Relaxed structures from a DFT study of interstitial O in a stack of amorphous HfO2 between TaN(001) electrodes

They can include metastable forms and reference structures, such as a clean host or a free molecule. Learned potentials proposed many of the starting structures, and made any amorphous part.

A periodic cell (Hf57N65O115Ta65), relaxed in r2SCAN:
302
Lattice="11.2093 0 0 0 11.2093 0 0.0931 0.4669 27.5963" pbc="T T T"
Ta 7.051 1.596 0.035
Ta 8.6 4.009 0.004
N 10.978 4.521 0.034
Ta 8.227 8.522 0.048
Ta 2.988 0.714 0.147
Ta 4.704 3.13 0.138
Ta 6.345 5.625 0.074
N 8.419 6.273 0.062
Ta 10.525 6.933 0.067
N 5.789 8.033 0.143
Ta 1.003 9.313 0.075
Ta 9.776 10.892 0.077
N 0.714 0.248 0.191
N 9.305 1.943 0.206
Ta 0.344 2.365 0.222
Ta 1.965 4.805 0.163
Ta 3.561 7.52 0.206
Ta 5.381 10.404 0.179
N 7.591 10.634 0.18
N 3.286 9.747 0.251
Ta 1.582 7.199 2.028
Ta 2.32 2.916 2.129
N 8.881 4.209 2.087
Ta 3.966 5.472 2.079
N 7.942 8.325 2.065
Ta 4.977 1.135 2.185
Ta 6.719 3.676 2.163
N 6.19 5.841 2.194
N 10.607 6.719 2.245
Ta 10.127 8.901 2.204
N 9.661 11.207 2.23
N 2.706 0.788 2.269
Ta 9.156 2.127 2.319
N 0.182 2.321 2.335
N 4.513 3.314 2.311
Ta 8.395 6.249 2.26
N 1.206 9.249 2.302
N 5.545 10.171 2.262
Ta 0.585 0.084 2.399
N 7.132 1.46 2.421
N 1.84 5.072 2.418
N 3.688 7.669 2.417
Ta 5.847 8.004 2.442
Ta 3.35 9.871 2.446
Ta 7.68 10.466 2.382
Ta 10.951 4.54 2.453
N 4.175 5.327 4.309
Ta 7.958 8.47 4.294
Ta 2.834 0.551 4.414
N 4.929 1.137 4.425
Ta 0.147 2.582 4.429
N 6.73 3.809 4.363
Ta 8.938 4.136 4.374
Ta 6.24 6.001 4.394
Ta 10.501 6.619 4.423
N 1.506 7.208 4.377
Ta 5.341 10.192 4.447
Ta 9.833 10.928 4.428
N 9.254 1.866 4.515
N 2.367 2.87 4.476
Ta 1.036 9.431 4.507
N 0.685 0.449 4.576
Ta 4.636 3.254 4.636
Ta 2.055 5.106 4.606
N 8.382 6.296 4.596
Ta 3.763 7.474 4.577
N 10.136 8.762 4.573
N 7.56 10.636 4.634
Ta 7.065 1.591 4.678
N 11.103 4.642 4.728
N 5.826 8.129 4.734
N 3.209 9.597 4.66
N 8.008 8.384 6.359
N 2.93 0.824 6.574
N 0.132 2.329 6.617
N 8.766 4.261 6.587
Ta 4.001 5.565 6.62
N 6.25 5.789 6.628
N 0.972 9.162 6.628
Ta 5.061 1.258 6.713
Ta 9.182 2.091 6.695
N 4.41 3.418 6.734
Ta 6.716 3.599 6.656
N 1.855 4.864 6.681
N 10.627 6.703 6.658
Ta 1.626 7.043 6.68
N 3.687 7.787 6.741
N 5.356 10.243 6.69
N 9.735 11.043 6.662
Ta 0.793 0.193 6.774
N 7.224 1.28 6.8
Ta 3.098 9.895 6.801
Ta 2.251 2.785 6.916
Ta 5.928 8.028 6.892
Ta 10.899 4.514 6.976
Ta 8.391 6.396 6.989
Ta 10.021 8.83 6.975
Ta 7.592 10.357 7.024
Ta 2.777 0.734 8.824
Ta 4.687 3.207 8.811
Ta 1.971 5.165 8.804
N 4.116 5.451 8.832
N 1.584 7.232 8.821
Ta 0.974 9.302 8.816
N 4.946 1.014 8.922
Ta 7.016 1.697 8.875
N 9.269 1.948 8.851
Ta 0.221 2.515 8.857
N 6.78 3.805 8.85
Ta 9.005 4.113 8.927
Ta 6.242 5.967 8.865
Ta 10.53 6.808 8.927
Ta 3.919 7.637 8.874
Ta 5.44 10.032 8.907
Ta 9.811 11.023 8.858
N 0.648 0.334 8.986
N 3.189 9.744 9.004
N 2.46 2.95 9.13
N 11.123 4.714 9.242
Ta 7.991 8.46 9.239
N 7.581 10.692 9.175
N 8.419 6.259 9.282
N 10.085 8.904 9.334
N 5.946 8.008 9.65
O 6.856 1.444 10.88
O 1.999 5.181 10.91
O 1.105 9.254 10.86
O 3.028 0.769 10.958
O 0.316 2.559 10.983
O 4.629 3.115 11.046
O 9.163 4.112 10.976
O 6.323 5.713 11.009
O 3.659 7.712 10.972
O 5.06 10.142 11.034
O 9.751 11.207 11.012
O 10.437 6.83 11.085
Hf 7.788 10.802 11.324
Hf 2.436 3.008 11.358
Hf 8.345 5.901 11.517
Hf 2.988 9.771 11.459
Hf 11.143 4.691 11.647
Hf 10.447 8.986 11.603
Hf 5.034 1.034 11.747
Hf 5.725 7.681 11.729
Hf 10.866 1.331 12.527
Hf 2.77 6.404 12.46
Hf 5.368 4.258 12.751
O 4.717 6.192 12.809
O 7.471 7.274 12.849
O 0.116 10.573 12.793
O 6.443 11.224 12.83
O 3.201 4.283 13.008
O 2.482 8.362 12.973
O 1.811 1.888 13.053
O 7.343 4.279 13.064
O 9.649 5.449 13.108
O 8.973 1.636 13.24
O 8.689 9.972 13.206
O 3.385 10.736 13.24
O 0.984 5.739 13.286
O 4.996 2.232 13.432
O 10.828 3.314 13.445
O 10.666 8.201 13.529
O 5.327 8.62 13.59
Hf 8.901 3.627 14.139
Hf 1.567 3.787 14.091
Hf 7.692 0.376 14.328
Hf 7.247 8.335 14.532
Hf 10.72 6.469 14.641
Hf 3.568 8.861 14.594
Hf 10.69 9.974 14.607
Hf 2.403 0.684 14.694
O 0.212 0.93 14.659
O 5.366 4.338 14.981
O 3.05 6.946 15.058
O 1.669 9.922 15.109
O 7.096 2.046 15.264
O 2.883 2.712 15.318
O 6.615 10.119 15.351
O 4.261 0.417 15.523
Hf 4.938 2.395 15.54
O 9.355 5.121 15.549
O 8.993 7.425 15.553
O 9.184 11.229 15.646
O 0.76 4.994 15.744
O 9.063 8.881 15.727
O 6.35 7.187 15.807
O 0.576 7.613 16.037
O 9.447 2.696 16.072
Hf 5.948 5.466 16.533
Hf 10.917 1.273 16.567
Hf 2.171 6.181 16.711
O 3.62 9.311 16.704
O 11.01 10.365 16.728
O 1.768 0.961 16.907
Hf 5.473 10.592 17.001
Hf 1.363 9.196 17.105
O 5.74 1.445 17.239
O 4.104 5.638 17.197
Hf 7.8 1.885 17.347
O 7.078 3.888 17.272
Hf 10.156 4.483 17.297
O 0.38 3.038 17.45
Hf 9.142 9.919 17.65
O 7.411 10.961 17.739
O 9.589 0.772 18.078
O 4.141 3.115 18.06
O 2.262 7.598 18.08
Hf 2.12 2.462 18.27
O 5.659 8.889 18.278
O 8.81 5.617 18.415
O 11.258 5.909 18.466
O 9.228 3.161 18.646
O 2.247 4.687 18.61
O 10.839 8.709 18.572
O 6.175 5.788 18.729
O 8.255 8.364 18.678
O 4.372 11.056 18.71
Hf 3.73 8.953 18.908
O 1.929 10.003 18.948
Hf 4.24 5.024 19.248
Hf 4.977 1.628 19.311
O 6.943 2.291 19.306
Hf 7.522 4.312 19.348
Hf 9.735 7.15 19.398
O 0.767 1.601 19.611
O 4.225 7.117 19.615
Hf 6.449 7.704 19.727
Hf 9.969 1.622 19.938
O 3.11 2.12 20.142
Hf 1.274 5.656 20.151
O 10.345 10.785 20.278
Hf 0.757 9.618 20.481
O 5.456 3.935 20.64
O 8.369 0.726 20.785
O 8.002 6.636 20.752
O 1.663 7.657 20.876
O 0.745 3.927 20.988
O 3.191 5.349 21.047
O 10.616 6.016 21.034
O 4.2 9.233 20.972
O 7.069 9.266 21.018
O 5.547 0.85 21.104
O 8.445 3.541 21.052
O 10.22 8.536 21.122
Hf 1.577 1.95 21.541
O 5.624 6.881 21.523
Hf 8.854 10.164 21.663
Hf 7.158 1.905 21.841
O 10.653 2.039 21.847
Hf 3.565 7.41 21.845
O 1.64 10.953 21.77
Hf 10.11 4.199 22.042
Hf 5.587 10.251 22.148
Hf 4.575 4.251 22.562
Hf 7.231 6.891 22.706
O 2.884 3.072 22.803
Hf 10.454 7.321 22.77
O 7.175 11.278 22.912
O 9.157 5.771 23.144
O 8.701 8.448 23.185
O 9.855 11.051 23.187
O 5.834 2.596 23.287
O 6.491 5.061 23.338
O 2.644 8.661 23.32
O 8.675 2.693 23.415
O 3.906 6.028 23.383
O 4.218 11.131 23.421
O 5.919 8.55 23.453
O 0.784 6.367 23.628
O 1.208 1.337 23.673
O 11.176 3.766 23.657
Hf 2.311 10.688 23.808
O 11.214 8.88 23.895
Hf 10.382 1.693 24.052
Hf 7.385 3.762 24.715
Hf 2.271 2.914 24.827
Hf 9.564 9.756 24.824
Hf 5.247 1.207 24.897
O 4.227 3.77 24.886
Hf 1.51 7.869 25.02
Hf 11.081 5.043 25.275
O 3.081 1.166 25.378
Hf 4.198 5.771 25.411
O 7.118 1.886 25.5
Hf 5.836 8.598 25.48
O 9.842 0.486 25.608
O 9.114 4.446 25.569
O 2.014 5.181 25.578
O 6.119 6.55 25.56
O 3.721 7.827 25.612
O 7.835 9.001 25.634
O 1.669 9.877 25.567
O 10.758 6.995 25.658
O 5.507 10.575 25.69
O 0.379 2.841 25.752
N 6.652 4.142 26.694
N 10.343 9.383 26.729
N 5.034 1.648 26.919
N 1.599 7.517 27.335
N 2.615 3.236 27.396
N 4.224 5.773 27.512

A periodic cell (Hf57N65O115Ta65, net moment 0.9 μB), relaxed in r2SCAN:
302
Lattice="11.2093 0 0 0 11.2093 0 0.0931 0.4669 27.5963" pbc="T T T"
Ta 7.068 1.597 0.013
Ta 8.612 4.013 0.008
Ta 3.033 0.72 0.116
Ta 4.722 3.12 0.12
N 11 4.524 0.063
Ta 6.36 5.627 0.08
N 8.435 6.274 0.069
Ta 10.545 6.924 0.085
Ta 8.242 8.526 0.059
Ta 0.996 9.331 0.077
Ta 9.792 10.898 0.074
N 0.738 0.26 0.178
N 9.333 1.947 0.205
Ta 0.379 2.379 0.233
Ta 1.987 4.861 0.191
Ta 3.594 7.526 0.23
N 5.811 8.03 0.161
Ta 5.404 10.415 0.172
N 7.612 10.634 0.179
N 3.305 9.754 0.261
Ta 2.345 2.92 2.134
N 8.893 4.21 2.088
Ta 3.99 5.488 2.101
Ta 1.626 7.192 2.09
N 7.974 8.331 2.079
Ta 5.001 1.153 2.174
Ta 6.733 3.676 2.164
N 6.21 5.846 2.194
Ta 10.148 8.905 2.192
N 9.682 11.203 2.237
N 2.737 0.8 2.26
Ta 9.174 2.13 2.309
N 0.203 2.329 2.344
N 4.53 3.329 2.307
Ta 8.41 6.248 2.261
N 10.627 6.727 2.263
N 1.23 9.258 2.272
N 5.554 10.183 2.261
Ta 0.616 0.1 2.395
N 7.154 1.469 2.421
N 1.86 5.061 2.443
N 3.721 7.693 2.43
Ta 5.876 8.014 2.448
Ta 3.365 9.896 2.445
Ta 7.688 10.48 2.386
Ta 10.963 4.544 2.457
N 4.206 5.348 4.333
Ta 7.967 8.503 4.298
Ta 2.841 0.572 4.42
N 4.941 1.162 4.41
Ta 0.175 2.601 4.43
N 6.756 3.823 4.365
Ta 8.961 4.157 4.363
Ta 6.275 6.024 4.387
Ta 10.521 6.636 4.436
N 1.526 7.227 4.389
Ta 9.856 10.953 4.43
N 9.276 1.891 4.51
N 2.387 2.886 4.485
Ta 1.061 9.445 4.474
Ta 5.365 10.221 4.451
N 0.701 0.461 4.585
Ta 4.664 3.269 4.642
Ta 2.082 5.121 4.613
N 8.41 6.322 4.588
Ta 3.788 7.497 4.583
N 10.156 8.787 4.552
N 3.234 9.615 4.648
N 7.584 10.663 4.643
Ta 7.085 1.606 4.681
N 11.128 4.661 4.727
N 5.852 8.149 4.753
N 8.036 8.4 6.369
N 2.957 0.852 6.573
N 0.154 2.347 6.612
N 8.781 4.276 6.57
Ta 4.022 5.582 6.633
N 6.27 5.821 6.603
N 1.003 9.193 6.606
Ta 5.096 1.269 6.693
Ta 9.208 2.127 6.691
N 4.427 3.428 6.746
Ta 6.729 3.624 6.661
N 1.871 4.895 6.695
N 10.669 6.728 6.651
Ta 1.671 7.076 6.683
N 3.746 7.82 6.724
N 5.376 10.257 6.674
N 9.759 11.075 6.661
Ta 0.81 0.22 6.785
N 7.255 1.319 6.809
Ta 3.114 9.92 6.777
Ta 2.263 2.81 6.924
Ta 5.958 8.047 6.946
Ta 10.921 4.527 6.96
Ta 8.435 6.4 6.951
Ta 10.054 8.86 6.962
Ta 7.622 10.385 7.002
Ta 2.768 0.745 8.808
N 9.28 1.992 8.845
Ta 4.719 3.23 8.829
Ta 1.999 5.186 8.817
Ta 6.261 5.971 8.848
N 1.6 7.258 8.828
Ta 0.979 9.345 8.8
N 4.946 1.061 8.886
Ta 7.042 1.726 8.889
Ta 0.227 2.549 8.862
N 6.805 3.837 8.866
Ta 9.022 4.178 8.9
N 4.143 5.457 8.851
Ta 10.545 6.831 8.912
Ta 3.891 7.639 8.852
Ta 5.439 10.127 8.871
Ta 9.818 11.055 8.86
N 0.648 0.373 8.999
N 3.2 9.763 8.989
N 2.482 2.962 9.126
N 11.149 4.749 9.214
Ta 8.005 8.499 9.213
N 7.585 10.724 9.156
N 8.443 6.321 9.266
N 10.096 8.93 9.32
N 5.95 8.076 9.431
O 1.117 9.311 10.843
O 3.04 0.789 10.931
O 6.83 1.441 10.877
O 2.007 5.161 10.923
O 6.36 5.889 10.887
O 0.325 2.634 10.994
O 9.228 4.189 10.952
O 3.708 7.722 10.951
O 5.1 10.143 10.993
O 9.72 11.236 10.997
O 4.617 3.1 11.082
O 10.456 6.831 11.059
Hf 2.477 2.988 11.315
Hf 7.762 10.81 11.32
Hf 3.01 9.798 11.41
Hf 11.117 4.77 11.62
Hf 8.294 5.906 11.558
Hf 5.766 7.759 11.647
Hf 10.474 9.052 11.577
Hf 5.009 1.044 11.821
Hf 2.887 6.46 12.502
Hf 10.81 1.422 12.576
O 4.817 6.15 12.733
O 7.332 4.277 12.83
O 7.475 7.338 12.836
O 0.049 10.624 12.796
O 6.436 11.211 12.82
O 2.497 8.448 12.909
O 1.794 1.896 13.009
Hf 5.35 4.173 12.977
O 3.164 4.272 12.988
O 9.645 5.549 13.142
O 1.04 5.757 13.207
O 8.682 10.049 13.226
O 3.45 10.805 13.179
O 8.928 1.773 13.282
O 4.946 2.174 13.505
O 10.897 3.419 13.452
O 10.621 8.222 13.473
O 5.333 8.667 13.476
Hf 1.614 3.773 14.146
Hf 8.836 3.908 14.246
Hf 7.619 0.538 14.317
Hf 3.624 9.023 14.515
O 0.154 0.981 14.645
Hf 11.01 6.549 14.579
Hf 7.214 8.391 14.561
Hf 10.442 9.981 14.559
Hf 2.348 0.681 14.67
O 3.225 7.012 14.767
O 5.155 4.278 15.05
O 1.724 9.968 15.073
O 7.653 5.009 15.313
O 6.553 10.173 15.295
O 6.915 2.013 15.405
O 2.775 2.623 15.359
O 4.175 0.385 15.6
O 9.074 11.326 15.631
O 1.313 5.067 15.662
O 9.997 5.26 15.652
O 8.996 8.672 15.684
Hf 4.825 2.372 15.817
O 6.311 7.352 15.896
O 0.732 7.673 15.947
O 9.318 2.763 16.137
Hf 10.807 1.261 16.544
Hf 6.182 5.447 16.458
Hf 2.514 6.362 16.505
O 10.915 10.289 16.591
O 3.637 9.195 16.656
O 1.627 0.855 16.937
Hf 5.475 10.474 17.022
Hf 1.362 9.28 17.056
O 4.192 5.575 17.206
O 5.732 1.279 17.365
Hf 7.754 1.77 17.406
O 0.351 3.048 17.35
Hf 10.104 4.442 17.429
O 6.786 3.685 17.503
Hf 9.078 9.713 17.482
O 7.401 10.812 17.736
O 4.022 2.883 17.859
O 2.233 7.62 18.05
O 9.56 0.65 18.083
Hf 2.038 2.416 18.244
O 5.615 8.833 18.335
O 8.72 5.529 18.487
O 10.773 8.669 18.535
O 11.193 5.822 18.568
O 9.132 3.042 18.713
O 2.271 4.571 18.724
O 8.211 8.258 18.683
O 4.303 10.952 18.714
O 6.202 5.806 18.773
Hf 3.676 8.9 18.929
O 1.891 9.995 18.94
Hf 4.23 5.048 19.223
Hf 4.893 1.522 19.306
Hf 7.4 4.199 19.396
Hf 9.705 7.085 19.429
O 6.909 2.099 19.476
O 0.653 1.617 19.608
O 4.173 7.059 19.639
Hf 6.443 7.658 19.746
Hf 9.87 1.475 19.962
O 3.039 2.051 20.101
Hf 1.259 5.568 20.184
O 10.322 10.706 20.328
Hf 0.742 9.538 20.456
O 5.407 3.89 20.595
O 8.014 6.694 20.841
O 1.633 7.599 20.87
O 8.338 0.635 21.032
O 4.127 9.187 20.998
O 5.431 0.764 21.114
O 8.324 3.531 21.123
O 0.721 3.87 21.057
O 3.188 5.314 21.095
O 10.58 5.941 21.082
O 10.227 8.444 21.117
O 7.041 9.291 21.075
Hf 1.522 1.904 21.519
O 5.599 6.859 21.539
Hf 8.884 10.01 21.659
Hf 7.017 1.883 21.811
Hf 3.529 7.362 21.844
O 1.576 10.88 21.762
O 10.598 1.977 21.854
Hf 10.04 4.129 22.053
Hf 5.516 10.216 22.183
Hf 4.505 4.251 22.575
Hf 7.197 6.87 22.737
O 2.855 2.996 22.777
Hf 10.428 7.238 22.782
O 9.116 5.72 23.198
O 8.706 8.413 23.202
O 9.727 10.999 23.219
O 6.804 11.433 23.193
O 5.767 2.644 23.283
O 2.6 8.576 23.337
O 8.655 2.693 23.434
O 6.437 5.059 23.36
O 3.875 6.04 23.411
O 4.111 11.048 23.442
O 5.916 8.518 23.479
O 0.75 6.283 23.63
O 1.162 1.271 23.684
O 11.11 3.711 23.671
Hf 2.225 10.591 23.796
O 11.224 8.829 23.878
Hf 10.325 1.645 24.025
Hf 7.399 3.781 24.7
Hf 5.346 1.108 24.794
Hf 2.287 2.8 24.802
O 4.119 3.814 24.85
Hf 9.585 9.697 24.834
Hf 1.525 7.764 25.025
Hf 11.092 5.01 25.266
O 3.098 1.122 25.4
Hf 4.201 5.777 25.422
O 7.155 1.906 25.501
Hf 5.847 8.575 25.493
O 9.879 0.452 25.616
O 9.125 4.455 25.593
O 2.011 5.437 25.642
O 6.139 6.539 25.577
O 3.746 7.839 25.645
O 7.853 8.98 25.648
O 1.651 9.797 25.591
O 10.773 6.982 25.677
O 5.508 10.535 25.718
O 0.443 2.898 25.771
N 6.654 4.147 26.689
N 10.353 9.369 26.751
N 5.078 1.642 26.861
N 2.632 3.27 27.394
N 1.607 7.555 27.422
N 4.248 5.777 27.534

A periodic cell (Hf57N65O115Ta65, net moment 0.9 μB), relaxed in r2SCAN:
302
Lattice="11.2093 0 0 0 11.2093 0 0.0931 0.4669 27.5963" pbc="T T T"
Ta 7.058 1.591 0.025
N 10.985 4.517 0.038
Ta 8.236 8.52 0.048
Ta 2.999 0.709 0.142
Ta 4.71 3.129 0.116
Ta 6.354 5.619 0.066
N 8.427 6.267 0.058
Ta 10.537 6.922 0.067
N 5.796 8.03 0.145
Ta 1.003 9.311 0.073
Ta 9.784 10.886 0.07
N 0.719 0.244 0.191
N 9.311 1.936 0.196
Ta 0.341 2.366 0.221
Ta 1.969 4.808 0.166
Ta 3.569 7.516 0.209
Ta 5.391 10.398 0.179
N 7.6 10.628 0.179
N 3.292 9.744 0.252
Ta 1.592 7.193 2.037
Ta 2.327 2.918 2.132
N 8.892 4.201 2.076
Ta 3.977 5.477 2.079
N 7.959 8.319 2.066
Ta 4.987 1.142 2.171
Ta 6.723 3.673 2.156
N 6.195 5.838 2.176
Ta 10.135 8.897 2.199
N 9.667 11.199 2.228
N 2.715 0.792 2.267
Ta 9.165 2.122 2.305
N 0.191 2.313 2.331
N 4.519 3.318 2.305
Ta 8.396 6.235 2.25
N 10.61 6.715 2.254
N 1.216 9.248 2.292
N 5.548 10.169 2.267
Ta 0.597 0.084 2.4
N 7.142 1.462 2.414
Ta 10.965 4.535 2.442
N 1.855 5.074 2.432
N 3.7 7.678 2.414
Ta 5.866 7.998 2.441
Ta 3.358 9.879 2.444
Ta 7.681 10.468 2.381
N 4.198 5.345 4.32
Ta 7.967 8.491 4.29
Ta 2.84 0.56 4.417
N 4.932 1.163 4.392
Ta 0.168 2.587 4.42
N 6.745 3.802 4.359
Ta 8.953 4.151 4.352
Ta 6.269 6.012 4.373
Ta 10.521 6.628 4.434
N 1.52 7.214 4.374
Ta 9.85 10.94 4.425
N 9.268 1.881 4.506
N 2.382 2.878 4.484
Ta 1.053 9.434 4.489
Ta 5.355 10.217 4.453
N 0.698 0.449 4.586
Ta 4.644 3.266 4.643
Ta 2.078 5.111 4.612
N 8.405 6.314 4.579
Ta 3.78 7.49 4.57
N 10.154 8.774 4.567
N 7.579 10.65 4.638
Ta 7.079 1.588 4.673
N 11.126 4.649 4.71
N 5.849 8.14 4.741
N 3.225 9.605 4.651
N 8.033 8.389 6.361
N 8.764 4.268 6.547
N 2.952 0.837 6.58
N 0.149 2.326 6.603
Ta 4.021 5.56 6.63
N 6.262 5.814 6.588
N 10.665 6.712 6.65
N 1 9.175 6.619
Ta 5.1 1.255 6.671
Ta 9.215 2.124 6.688
Ta 6.713 3.612 6.659
N 1.86 4.882 6.697
Ta 1.673 7.064 6.676
N 3.751 7.804 6.717
N 5.375 10.244 6.674
N 9.755 11.06 6.667
Ta 0.802 0.203 6.785
N 7.262 1.313 6.801
N 4.419 3.409 6.761
Ta 3.112 9.906 6.785
Ta 2.251 2.794 6.915
Ta 10.907 4.507 6.941
Ta 8.426 6.388 6.943
Ta 5.956 8.04 6.94
Ta 10.049 8.841 6.969
Ta 7.623 10.373 7.004
Ta 2.772 0.721 8.818
N 9.276 1.978 8.84
Ta 2.017 5.178 8.805
N 4.147 5.443 8.848
Ta 6.252 5.971 8.838
N 1.603 7.241 8.826
Ta 0.989 9.326 8.81
N 4.945 1.052 8.863
Ta 7.039 1.717 8.876
Ta 0.233 2.523 8.854
Ta 4.71 3.214 8.858
N 6.797 3.831 8.866
Ta 9.024 4.157 8.871
Ta 10.55 6.821 8.91
Ta 3.885 7.629 8.851
Ta 5.432 10.119 8.873
Ta 9.816 11.056 8.868
N 0.651 0.349 9.009
N 3.205 9.745 8.997
N 2.466 2.94 9.121
N 11.169 4.733 9.177
Ta 8.008 8.494 9.209
N 7.581 10.711 9.161
N 8.442 6.307 9.271
N 10.099 8.929 9.333
N 5.947 8.081 9.412
O 6.828 1.428 10.866
O 9.286 4.178 10.903
O 2.011 5.134 10.93
O 6.305 5.951 10.867
O 1.145 9.284 10.853
O 3.057 0.757 10.955
O 0.334 2.614 10.992
O 4.566 3.04 10.988
O 3.714 7.672 10.964
O 5.099 10.109 11.014
O 9.699 11.274 11.011
O 10.522 6.822 11.054
Hf 2.492 2.967 11.331
Hf 7.759 10.805 11.329
Hf 8.222 5.815 11.525
Hf 3.03 9.764 11.468
Hf 11.124 4.758 11.616
Hf 10.505 8.979 11.571
Hf 5.75 7.775 11.661
Hf 5.027 1.105 11.823
O 7.36 4.164 12.547
Hf 2.885 6.361 12.498
Hf 10.79 1.398 12.561
O 4.834 6.144 12.825
O 7.473 7.322 12.816
O 11.233 10.584 12.781
O 6.418 11.217 12.824
O 2.498 8.339 12.94
O 1.777 1.879 13.027
O 3.196 4.241 13.022
O 9.596 5.503 13.114
O 3.39 10.742 13.238
O 8.892 1.775 13.298
O 1.013 5.729 13.256
O 8.638 10.037 13.257
O 10.864 3.397 13.442
Hf 5.5 4.285 13.364
O 5.005 2.248 13.522
O 10.609 8.178 13.496
O 5.293 8.624 13.55
Hf 1.586 3.745 14.142
Hf 8.747 3.865 14.151
Hf 7.571 0.528 14.344
Hf 7.211 8.4 14.534
O 0.127 0.928 14.626
Hf 10.883 6.487 14.613
Hf 3.541 8.86 14.597
Hf 10.409 9.962 14.55
Hf 2.307 0.607 14.684
O 7.071 4.764 14.822
O 3.098 6.903 14.957
O 1.676 9.881 15.106
O 4.798 4.277 15.305
O 6.533 10.159 15.331
O 6.862 1.991 15.444
O 2.674 2.57 15.403
O 4.132 0.379 15.638
O 9.549 5.367 15.635
O 9.041 11.34 15.646
O 0.951 4.961 15.724
O 8.987 8.685 15.669
Hf 4.747 2.328 15.876
O 6.486 7.256 15.898
O 0.634 7.565 16.022
O 9.322 2.797 16.079
Hf 10.783 1.254 16.522
Hf 6.079 5.426 16.494
O 10.884 10.286 16.574
Hf 2.293 6.179 16.685
O 3.603 9.214 16.719
O 1.588 0.823 16.96
Hf 5.448 10.498 17.047
Hf 1.273 9.207 17.098
Hf 10.105 4.47 17.345
O 4.186 5.729 17.261
O 5.712 1.306 17.412
Hf 7.749 1.791 17.42
O 0.301 2.997 17.44
O 6.909 3.766 17.434
Hf 9.043 9.725 17.464
O 7.383 10.848 17.759
O 4.018 2.926 17.874
O 9.569 0.665 18.076
O 2.192 7.579 18.094
Hf 2.029 2.383 18.226
O 5.606 8.853 18.329
O 8.763 5.543 18.472
O 11.21 5.866 18.501
O 10.729 8.682 18.484
O 2.265 4.678 18.587
O 9.154 3.076 18.686
O 8.186 8.255 18.658
O 4.268 10.984 18.748
O 6.199 5.801 18.767
Hf 3.658 8.905 18.915
O 1.853 9.957 18.967
Hf 4.23 5.074 19.23
Hf 4.887 1.549 19.349
O 6.879 2.196 19.446
Hf 7.446 4.245 19.402
Hf 9.701 7.123 19.408
O 0.77 1.545 19.637
O 4.182 7.088 19.658
Hf 6.433 7.673 19.741
Hf 9.979 1.527 19.914
O 3.078 2.183 20.123
Hf 1.263 5.629 20.134
O 10.384 10.753 20.367
O 5.429 3.945 20.609
Hf 0.777 9.605 20.558
O 8.379 0.682 20.809
O 8.007 6.658 20.814
O 1.641 7.623 20.898
O 0.737 3.899 20.973
O 4.164 9.195 20.996
O 7.057 9.248 21.033
O 5.467 0.791 21.131
O 8.367 3.552 21.117
O 3.172 5.327 21.057
O 10.606 5.976 21.051
O 10.215 8.494 21.11
Hf 1.564 1.973 21.548
O 5.602 6.84 21.551
Hf 8.849 10.123 21.671
Hf 7.112 1.854 21.788
O 10.638 2.022 21.839
O 1.67 10.949 21.799
Hf 3.539 7.379 21.859
Hf 10.083 4.161 22.034
Hf 5.568 10.201 22.163
Hf 4.583 4.255 22.529
Hf 7.224 6.876 22.721
O 2.902 3.071 22.821
Hf 10.445 7.283 22.764
O 7.138 11.26 22.917
O 9.159 5.74 23.179
O 8.706 8.428 23.196
O 9.838 11.032 23.2
O 5.827 2.593 23.267
O 2.634 8.648 23.336
O 8.69 2.678 23.433
O 6.47 5.048 23.355
O 3.882 5.999 23.399
O 5.917 8.522 23.469
O 4.219 11.106 23.453
O 11.183 3.751 23.642
O 0.785 6.35 23.635
O 1.212 1.338 23.676
Hf 2.314 10.69 23.827
O 11.216 8.858 23.878
Hf 10.377 1.672 24.043
Hf 7.398 3.744 24.692
Hf 2.276 2.911 24.833
Hf 9.573 9.731 24.819
Hf 5.248 1.204 24.884
O 4.239 3.735 24.96
Hf 1.513 7.853 25.011
Hf 11.08 5.032 25.251
O 3.074 1.155 25.393
Hf 4.214 5.755 25.406
O 7.116 1.877 25.494
Hf 5.838 8.596 25.489
O 9.855 0.468 25.612
O 9.121 4.438 25.573
O 2.018 5.176 25.586
O 6.127 6.546 25.565
O 3.728 7.816 25.619
O 7.841 8.991 25.639
O 1.657 9.86 25.578
O 10.766 6.986 25.663
O 5.519 10.573 25.697
O 0.383 2.848 25.755
N 6.67 4.135 26.685
N 10.349 9.37 26.732
N 5.043 1.633 26.919
N 1.607 7.515 27.345
N 2.613 3.232 27.415
N 4.229 5.768 27.513
Ta 8.701 4.472 27.593
